Relaxed surfaces of C3V4Au2 (C2/m)

Miller indices refer to the conventional cell with roughly a = 5.0 Å, b = 8.7 Å, c = 28.2 Å, beta = 90.0°. A slab's termination, or an adsorbate's site, needn't be the most stable one. Unless it was free, the lattice is the bulk crystal's, which may come from another functional.

A (001) slab (12 Au, 18 C and 24 V atoms), relaxed in r2SCAN:
54
Lattice="5.0703 0 0 -2.5283 4.3949 0 0 0 40.2462" pbc="T T F"
Au 0.842 1.456 7.287
Au 3.378 2.92 7.285
Au 0.846 4.385 7.285
Au 2.529 1.464 9.694
Au 0.008 2.923 9.694
Au 2.533 4.379 9.694
V 4.228 1.458 11.843
V -0.845 4.391 11.843
V 1.689 2.92 11.935
C 2.529 1.465 12.944
C 0.009 2.923 12.944
C 2.533 4.379 12.947
V 3.318 0.099 14.114
V 0.782 1.353 14.129
V -1.569 2.926 14.114
C 4.222 1.451 15.348
C -0.848 4.384 15.348
V 0.061 0.105 16.641
V 2.606 1.344 16.563
V -0.135 2.929 16.563
C 0.844 1.46 17.74
C 3.364 2.938 17.737
C 0.869 4.381 17.737
V 1.629 2.817 18.835
V 4.155 1.584 18.904
V -0.7 4.392 18.904
C 2.534 1.467 20.123
C 0.008 2.928 20.123
V 3.241 0.003 21.342
V -1.613 2.811 21.342
V 0.912 1.578 21.411
C 1.673 0.014 22.51
C -0.822 1.457 22.51
C 1.698 2.935 22.506
V 2.481 4.29 23.605
V 2.677 1.466 23.683
V -0.064 3.051 23.683
C 3.389 0.011 24.898
C -1.681 2.944 24.898
V 4.11 1.469 26.132
V 1.76 3.042 26.117
V -0.776 4.296 26.132
C 0.009 0.016 27.299
C 2.533 1.472 27.303
C 0.013 2.93 27.303
V 0.853 1.475 28.311
V 3.387 0.003 28.403
V -1.686 2.937 28.403
Au 0.009 0.016 30.553
Au 2.534 1.472 30.553
Au 0.012 2.931 30.553
Au 1.695 0.01 32.961
Au -0.836 1.475 32.961
Au 1.7 2.939 32.96
